Relaxed surfaces of La2Ni2Si2C (C2/m)

Miller indices refer to the conventional cell with roughly a = 11.2 Å, b = 4.1 Å, c = 7.2 Å, beta = 129.0°. A slab's termination, or an adsorbate's site, needn't be the most stable one. Unless it was free, the lattice is the bulk crystal's, which may come from another functional.

A (001) slab (3 C, 6 La, 6 Ni and 6 Si atoms), relaxed in r2SCAN:
21
Lattice="4.0339 0 0 -2.0169 5.7833 0 0 0 29.9377" pbc="T T F"
La 0 5.01 7.881
Si 2.017 2.639 8.335
Ni 0 1.716 8.862
C 2.017 5.78 9.364
Ni 2.017 4.174 10.164
Si 0 3.232 10.599
La 2.017 0.781 11.135
La 2.017 3.668 13.304
Si 0 1.172 13.816
Ni 2.017 0.273 14.356
C 0 4.384 14.969
Ni 0 2.71 15.581
Si 2.017 1.811 16.121
La 2.017 5.099 16.634
La 0 2.203 18.802
Si 0 5.535 19.338
Ni 2.017 4.593 19.773
C 2.017 2.987 20.574
Ni 2.017 1.268 21.076
Si 0 0.345 21.602
La 0 3.757 22.057

A (20-1) slab (3 C, 6 La, 6 Ni and 6 Si atoms), relaxed in r2SCAN:
21
Lattice="4.0339 0 0 2.0169 5.656 0 0 0 31.2746" pbc="T T F"
Si 4.034 3.722 8.128
Ni 2.017 4.486 8.735
La 2.017 1.369 8.753
C 4.034 0.105 9.93
La 4.034 4.161 11.233
Ni 4.034 0.968 11.472
Si 2.017 1.703 12.225
Si 2.017 5.346 13.407
Ni 2.017 0.407 14.174
La 4.034 2.856 14.529
C 2.017 1.431 15.637
La 4.034 0.007 16.746
Ni 2.017 2.455 17.1
Si 4.034 3.173 17.868
Si 2.017 1.16 19.05
Ni 4.034 1.894 19.802
La 2.017 4.357 20.041
C 4.034 2.757 21.345
La 2.017 1.494 22.521
Ni 4.034 4.032 22.54
Si 2.017 4.796 23.146

A (310) slab (5 C, 10 La, 10 Ni and 10 Si atoms), relaxed in r2SCAN with the first 11 atoms held:
35
Lattice="7.0177 0 0 3.4051 7.5504 0 0 0 26.8838" pbc="T T F"
C 3.613 2.148 11.825
La 5.364 4.052 12.646
Si 7.733 6.45 12.805
Ni 3.049 6.392 12.883
Ni 4.176 1.137 13.18
Si 6.51 1.078 13.258
La 1.861 3.476 13.418
C 3.613 5.38 14.238
La 5.364 7.285 15.059
Si 4.328 2.132 15.218
Ni 6.662 2.074 15.296
La 8.734 4.924 7.93
Si 2.985 2.104 8.453
Si 3.851 6.974 8.464
Ni 6.074 7.418 8.497
Ni 0.84 1.656 8.7
La 5.312 4.312 8.784
C 7.097 6.179 9.283
La 5.25 0.753 10.226
Si 7.62 3.082 10.397
Ni 2.939 3.2 10.53
Si 3.161 5.506 10.675
Ni 7.781 5.347 10.78
La 1.921 0.177 11.19
Si 6.567 4.313 15.629
Ni 4.243 4.383 15.581
La 8.894 6.703 15.955
C 7.207 1.201 16.782
C 7.548 4.762 17.147
La 2.094 3.04 17.329
Ni 6.27 5.895 17.646
Si 4.129 5.384 17.691
Ni 1.07 0.041 17.796
La 5.587 2.589 18.091
Si 3.255 0.412 18.169

A (40-1) slab (4 C, 8 La, 8 Ni and 8 Si atoms), relaxed in r2SCAN with the first 12 atoms held:
28
Lattice="4.0339 0 0 2.0169 11.3591 0 0 0 26.0403" pbc="T T F"
La 4.034 0.28 11.371
Si 2.017 2.973 11.627
Si 4.034 5.348 11.623
C 4.034 9.84 11.625
La 2.017 8.041 11.88
Ni 4.034 3.246 12.64
Ni 4.034 9.995 13.4
La 2.017 5.2 14.161
C 4.034 3.401 14.415
Si 4.034 7.893 14.418
Si 2.017 10.268 14.413
La 2.017 1.602 14.67
La 4.034 6.578 8.523
Ni 2.017 11.072 8.597
Si 2.017 0.546 8.731
C 2.017 4.915 8.781
Si 2.017 8.931 8.972
La 4.034 3.11 9.098
Ni 4.034 9.751 9.807
Ni 2.017 5.074 10.615
Ni 2.017 8.166 15.426
Ni 4.034 3.49 16.233
La 4.034 10.131 16.942
Si 2.017 4.31 17.069
Si 4.034 1.336 17.31
C 2.017 8.326 17.259
Ni 2.017 2.169 17.443
La 4.034 6.663 17.517
